Relaxed crystal structures

BiPoI (P3m1), relaxed in r2SCAN+rVV10:
{"group": "P3m1", "cell": {"a": 4.413, "c": 6.976}, "sites": [["Bi", "1a", 0, 0, 0], ["Po", "1b", "1/3", "2/3", 0.2551], ["I", "1c", "2/3", "1/3", 0.6965]]}

BiPoF (P3m1), relaxed in r2SCAN+rVV10:
{"group": "P3m1", "cell": {"a": 4.25, "c": 4.957}, "sites": [["Bi", "1a", 0, 0, 0], ["Po", "1b", "1/3", "2/3", 0.3709], ["F", "1c", "2/3", "1/3", 0.8423]]}

BiPoCl (P3m1), relaxed in r2SCAN+rVV10:
{"group": "P3m1", "cell": {"a": 4.312, "c": 6.252}, "sites": [["Bi", "1a", 0, 0, 0], ["Po", "1b", "1/3", "2/3", 0.2906], ["Cl", "1c", "2/3", "1/3", 0.7259]]}

Bi2PoO2 (I4/mmm), relaxed in r2SCAN+rVV10:
{"group": "I4/mmm", "cell": {"a": 4.009, "c": 12.914}, "sites": [["Bi", "4e", 0, 0, 0.344], ["Po", "2a", 0, 0, 0], ["O", "4d", 0, 0.5, 0.25]]}

Sb2PoO2 (C2/m), relaxed in r2SCAN+rVV10:
{"group": "C2/m", "cell": {"a": 13.092, "b": 3.892, "c": 4.081, "beta": 105.71}, "sites": [["Sb", "4i", 0.3445, 0, 0.2707], ["Po", "2a", 0, 0, 0], ["O", "4i", 0.247, 0, 0.7776]]}

BiPoF (P-3m1), relaxed in r2SCAN+rVV10:
{"group": "P-3m1", "cell": {"a": 4.194, "c": 10.474}, "sites": [["Bi", "2c", 0, 0, 0.1635], ["Po", "2d", "1/3", "2/3", 0.3426], ["F", "2d", "2/3", "1/3", 0.083]]}

BiPoF (R3m), relaxed in r2SCAN+rVV10:
{"group": "R3m", "cell": {"a": 4.173, "c": 17.957}, "sites": [["Bi", "3a", 0, 0, 0], ["Po", "3a", 0, 0, 0.4385], ["F", "3a", 0, 0, 0.6189]]}

Bi2PoS2 (P21/c), relaxed in r2SCAN+rVV10:
{"group": "P2_1/n", "cell": {"a": 13.896, "b": 10.057, "c": 4.267, "beta": 90.32}, "sites": [["Bi", "4e", 0.2614, 0.1519, 0.8946], ["Bi", "4e", 0.4663, 0.3319, 0.4044], ["S", "4e", 0.3919, 0.1033, 0.4555], ["S", "4e", 0.3326, 0.3925, 0.9567], ["Po", "4e", 0.1139, 0.2954, 0.4573]]}

BiAsPoS2 (P21/c), relaxed in r2SCAN+rVV10:
{"group": "P2_1/n", "cell": {"a": 13.14, "b": 9.812, "c": 4.333, "beta": 88.79}, "sites": [["Bi", "4e", 0.2488, 0.1338, 0.8975], ["As", "4e", 0.4445, 0.3288, 0.3524], ["S", "4e", 0.3957, 0.1153, 0.4649], ["S", "4e", 0.3147, 0.3794, 1.0249], ["Po", "4e", 0.1, 0.2805, 0.4808]]}

BiAsPoSe2 (P21/c), relaxed in r2SCAN+rVV10:
{"group": "P2_1/n", "cell": {"a": 13.446, "b": 10.162, "c": 4.37, "beta": 88.93}, "sites": [["Bi", "4e", 0.2496, 0.1565, 0.9402], ["As", "4e", 0.4615, 0.3272, 0.3734], ["Se", "4e", 0.3972, 0.1131, 0.4862], ["Se", "4e", 0.3299, 0.4, 0.0322], ["Po", "4e", 0.1058, 0.2963, 0.5063]]}

BiAsPoS2 (P21/c), relaxed in r2SCAN:
{"group": "P2_1/n", "cell": {"a": 13.166, "b": 10.071, "c": 4.445, "beta": 88.53}, "sites": [["Bi", "4e", 0.2478, 0.1364, 0.8747], ["As", "4e", 0.4404, 0.326, 0.338], ["S", "4e", 0.3945, 0.1179, 0.4571], ["S", "4e", 0.3112, 0.3733, 0.0197], ["Po", "4e", 0.0976, 0.2762, 0.4749]]}

BiSbPoS2 (P21/c), relaxed in r2SCAN+rVV10:
{"group": "P2_1/n", "cell": {"a": 13.648, "b": 9.987, "c": 4.297, "beta": 89.73}, "sites": [["Bi", "4e", 0.2551, 0.1433, 0.8986], ["Sb", "4e", 0.4554, 0.3338, 0.3797], ["S", "4e", 0.3925, 0.1086, 0.4634], ["S", "4e", 0.3215, 0.3861, 0.9927], ["Po", "4e", 0.1076, 0.2873, 0.4704]]}

BiAsPoO2 (P21/c), relaxed in r2SCAN+rVV10:
{"group": "P2_1/n", "cell": {"a": 12.373, "b": 8.143, "c": 4.343, "beta": 89.77}, "sites": [["Bi", "4e", 0.2415, 0.087, 0.7917], ["As", "4e", 0.3991, 0.3243, 0.2891], ["O", "4e", 0.3528, 0.1294, 0.4139], ["O", "4e", 0.3035, 0.3447, -0.0174], ["Po", "4e", 0.0739, 0.2847, 0.44]]}
